Relaxed crystal structures

SrRh2Zn2 (I4/mmm), relaxed in r2SCAN:
{"group": "I4/mmm", "cell": {"a": 4.29, "c": 10.281}, "sites": [["Sr", "2a", 0, 0, 0], ["Zn", "4d", 0, 0.5, 0.25], ["Rh", "4e", 0, 0, 0.3788]]}

PaZn2Al2 (I4/mmm), relaxed in r2SCAN:
{"group": "I4/mmm", "cell": {"a": 4.115, "c": 10.724}, "sites": [["Pa", "2a", 0, 0, 0], ["Al", "4d", 0, 0.5, 0.25], ["Zn", "4e", 0, 0, 0.389]]}
